Relaxed structures: Fm-3m BaS(100) on P63/mmc TlInS2(0001)

6 cells of BaS(100) on 10 of TlInS2(0001), with [03-1] along [4-510]; the film is strained by +4.2% and +0.2% in the plane and −0.6% along its normal. The learned potential PET-MAD placed the film on the substrate, for up to three pairs of terminations. DFT then relaxed up to 6 Å on each side of the interface, with the rest of the substrate held and the rest of the film rigid, and the same atoms of each slab alone.

The interface (36 Ba, 30 In, 96 S and 30 Tl atoms), relaxed in r2SCAN+rVV10:
192
Lattice="-1.9211 -9.9822 0 11.5265 -6.6548 0 0 0 53.76" pbc="T T F"
Tl 1.953 -12.18 6.661
Tl 9.637 -12.18 6.661
Tl 0.032 -8.852 6.661
Tl 7.716 -8.852 6.661
Tl 5.795 -5.525 6.661
S 9.62 -14.407 8.599
S 0.015 -11.08 8.599
S 3.827 -11.098 8.636
S 7.699 -11.08 8.599
S 1.906 -7.77 8.636
S 5.778 -7.753 8.599
S 9.59 -7.77 8.636
S -0.015 -4.443 8.636
S 3.857 -4.425 8.599
S 7.669 -4.443 8.636
In 3.861 -13.297 10.057
In 7.665 -13.318 10.058
In 1.94 -9.97 10.057
In 5.744 -9.991 10.058
In 9.624 -9.97 10.057
In 3.823 -6.663 10.058
In 11.507 -6.663 10.058
In 0.019 -6.643 10.057
In 7.703 -6.643 10.057
In 1.902 -3.336 10.058
S 7.7 -15.516 11.502
S 5.779 -12.189 11.502
S 9.583 -12.211 11.497
S -0.023 -8.884 11.497
S 3.858 -8.861 11.502
S 7.662 -8.884 11.497
S 5.741 -5.557 11.497
S 1.937 -5.534 11.502
S 0.016 -2.207 11.502
S 3.82 -2.229 11.497
Tl 9.605 -14.419 13.774
Tl 3.842 -11.091 13.774
Tl 7.684 -11.091 13.774
Tl 1.921 -7.764 13.774
Tl 5.763 -7.764 13.774
Tl 9.605 -7.764 13.774
Tl 0 -4.436 13.774
Tl 3.842 -4.436 13.774
Tl 7.684 -4.437 13.774
Tl 1.921 -1.109 13.774
S 5.763 -12.201 16.047
S 9.605 -12.201 16.047
S 0 -8.873 16.047
S 3.842 -8.873 16.047
S 7.684 -8.873 16.047
S 1.921 -5.546 16.047
S 5.763 -5.546 16.047
S 9.605 -5.546 16.047
S 0 -2.218 16.047
S 3.842 -2.218 16.047
In 7.684 -13.31 17.491
In 1.921 -9.982 17.491
In 5.763 -9.982 17.491
In 9.605 -9.982 17.491
In 0 -6.655 17.491
In 3.842 -6.655 17.491
In 7.684 -6.655 17.491
In 1.921 -3.327 17.491
In 5.763 -3.327 17.491
In 0 0 17.491
S 9.605 -14.419 18.935
S 3.842 -11.091 18.935
S 7.684 -11.091 18.935
S 1.921 -7.764 18.935
S 5.763 -7.764 18.935
S 9.605 -7.764 18.935
S 0 -4.436 18.935
S 3.842 -4.436 18.935
S 7.684 -4.437 18.935
S 1.921 -1.109 18.935
Tl 5.763 -12.201 21.208
Tl 9.605 -12.201 21.208
Tl 0 -8.873 21.208
Tl 3.842 -8.873 21.208
Tl 7.684 -8.873 21.208
Tl 1.921 -5.546 21.208
Tl 5.763 -5.546 21.208
Tl 9.605 -5.546 21.208
Tl 0 -2.218 21.208
Tl 3.842 -2.218 21.208
S 1.915 -7.781 23.449
S 5.762 -14.41 23.501
S 9.608 -14.415 23.504
S 3.845 -11.088 23.477
S 7.696 -11.067 23.537
S 9.584 -7.763 23.506
S 5.787 -7.746 23.508
S -0.025 -4.447 23.463
S 3.853 -4.43 23.458
S 1.923 -1.114 23.458
In 3.839 -13.291 24.89
In 1.927 -9.978 24.893
In 9.637 -9.971 24.924
In 0.019 -6.655 24.899
In 3.814 -6.662 24.921
In 11.519 -6.67 24.948
In 7.701 -6.635 24.919
In 1.899 -3.341 24.92
In 7.669 -13.311 24.961
In 5.739 -9.978 24.959
S 1.914 -5.557 26.32
S 7.68 -15.521 26.391
S 5.746 -12.188 26.391
S 9.613 -12.215 26.402
S 0.022 -8.905 26.36
S 3.841 -8.861 26.362
S 7.667 -8.859 26.442
S 5.74 -5.506 26.377
S 0.006 -2.225 26.356
S 3.832 -2.217 26.356
Tl 5.755 -7.773 28.242
Tl 3.86 -4.489 28.237
Tl 9.523 -14.402 28.265
Tl 0.001 -11.089 28.267
Tl 7.585 -11.134 28.259
Ba 5.081 -12.198 31.216
Ba 8.324 -6.642 31.208
S 7.962 -13.824 31.276
Ba 9.654 -11.083 31.281
S 2.22 -10.545 31.325
S 6.697 -9.417 31.269
S 11.19 -8.289 31.326
Ba 3.761 -7.751 31.294
S 0.942 -6.091 31.345
S 5.445 -5.005 31.292
Ba -0.6 -8.883 31.366
Ba 2.496 -3.304 31.364
Ba 7.974 -13.847 34.399
S 5.106 -12.191 34.383
S 9.587 -11.082 34.408
Ba 2.245 -10.539 34.435
Ba 6.707 -9.418 34.389
S -0.657 -8.863 34.446
Ba 11.168 -8.298 34.432
S 3.824 -7.755 34.415
S 8.308 -6.644 34.379
Ba 0.943 -6.09 34.446
Ba 5.441 -4.989 34.404
S 2.544 -3.318 34.446
S 7.987 -13.854 37.602
Ba 5.106 -12.19 37.602
Ba 9.588 -11.081 37.602
S 2.224 -10.527 37.602
S 6.706 -9.418 37.602
Ba -0.658 -8.863 37.602
S 11.189 -8.309 37.602
Ba 3.825 -7.754 37.602
Ba 8.307 -6.645 37.602
S 0.943 -6.09 37.602
S 5.426 -4.981 37.602
Ba 2.544 -3.317 37.602
Ba 7.987 -13.854 40.779
S 5.106 -12.19 40.779
S 9.588 -11.081 40.779
Ba 2.224 -10.527 40.779
Ba 6.706 -9.418 40.779
S -0.658 -8.863 40.779
Ba 11.189 -8.309 40.779
S 3.825 -7.754 40.779
S 8.307 -6.645 40.779
Ba 0.943 -6.09 40.779
Ba 5.426 -4.981 40.779
S 2.544 -3.317 40.779
S 7.985 -13.85 43.972
Ba 5.109 -12.19 43.966
Ba 9.592 -11.081 43.966
S 2.222 -10.523 43.972
S 6.704 -9.414 43.972
Ba -0.654 -8.863 43.966
S 11.187 -8.304 43.972
Ba 3.829 -7.754 43.966
Ba 8.311 -6.644 43.966
S 0.941 -6.086 43.972
S 5.423 -4.977 43.972
Ba 2.548 -3.317 43.966
Ba 7.988 -13.86 47.071
S 5.106 -12.195 47.078
S 9.588 -11.086 47.078
Ba 2.224 -10.532 47.071
Ba 6.707 -9.423 47.071
S -0.657 -8.867 47.078
Ba 11.189 -8.314 47.071
S 3.825 -7.758 47.078
S 8.307 -6.649 47.078
Ba 0.944 -6.096 47.071
Ba 5.426 -4.986 47.071
S 2.544 -3.322 47.078

The strained slab of Fm-3m BaS(100) alone (36 Ba and 36 S atoms), relaxed in r2SCAN+rVV10:
72
Lattice="-1.9211 -9.9822 0 11.5265 -6.6548 0 0 0 28.8" pbc="T T F"
S 7.987 -13.851 6.512
Ba 5.109 -12.192 6.515
Ba 9.589 -11.082 6.515
S 2.222 -10.525 6.511
S 6.707 -9.417 6.514
Ba -0.654 -8.866 6.517
S 11.187 -8.307 6.511
Ba 3.825 -7.756 6.514
Ba 8.313 -6.649 6.515
S 0.942 -6.089 6.513
S 5.423 -4.981 6.51
Ba 2.547 -3.321 6.514
Ba 7.99 -13.852 9.625
S 5.104 -12.184 9.619
S 9.585 -11.074 9.62
Ba 2.227 -10.525 9.626
Ba 6.709 -9.416 9.626
S -0.659 -8.857 9.62
Ba 11.191 -8.307 9.625
S 3.821 -7.747 9.619
S 8.306 -6.638 9.619
Ba 0.947 -6.088 9.626
Ba 5.427 -4.98 9.623
S 2.543 -3.311 9.618
S 7.989 -13.849 12.815
Ba 5.107 -12.185 12.815
Ba 9.59 -11.076 12.815
S 2.225 -10.522 12.815
S 6.708 -9.413 12.815
Ba -0.656 -8.858 12.815
S 11.191 -8.304 12.815
Ba 3.826 -7.749 12.815
Ba 8.309 -6.64 12.815
S 0.945 -6.085 12.815
S 5.427 -4.976 12.815
Ba 2.546 -3.312 12.815
Ba 7.989 -13.849 15.991
S 5.107 -12.185 15.991
S 9.59 -11.076 15.991
Ba 2.225 -10.522 15.991
Ba 6.708 -9.413 15.991
S -0.656 -8.858 15.991
Ba 11.191 -8.304 15.991
S 3.826 -7.749 15.991
S 8.309 -6.64 15.991
Ba 0.945 -6.085 15.991
Ba 5.427 -4.976 15.991
S 2.546 -3.312 15.991
S 7.986 -13.845 19.184
Ba 5.111 -12.185 19.178
Ba 9.593 -11.076 19.178
S 2.223 -10.518 19.184
S 6.706 -9.409 19.184
Ba -0.652 -8.858 19.178
S 11.188 -8.299 19.184
Ba 3.83 -7.749 19.178
Ba 8.313 -6.639 19.178
S 0.942 -6.081 19.184
S 5.425 -4.972 19.184
Ba 2.549 -3.312 19.178
Ba 7.989 -13.854 22.283
S 5.107 -12.19 22.29
S 9.59 -11.081 22.29
Ba 2.226 -10.527 22.283
Ba 6.708 -9.418 22.283
S -0.656 -8.862 22.29
Ba 11.191 -8.309 22.283
S 3.827 -7.753 22.29
S 8.309 -6.644 22.29
Ba 0.945 -6.09 22.283
Ba 5.428 -4.981 22.283
S 2.546 -3.317 22.29
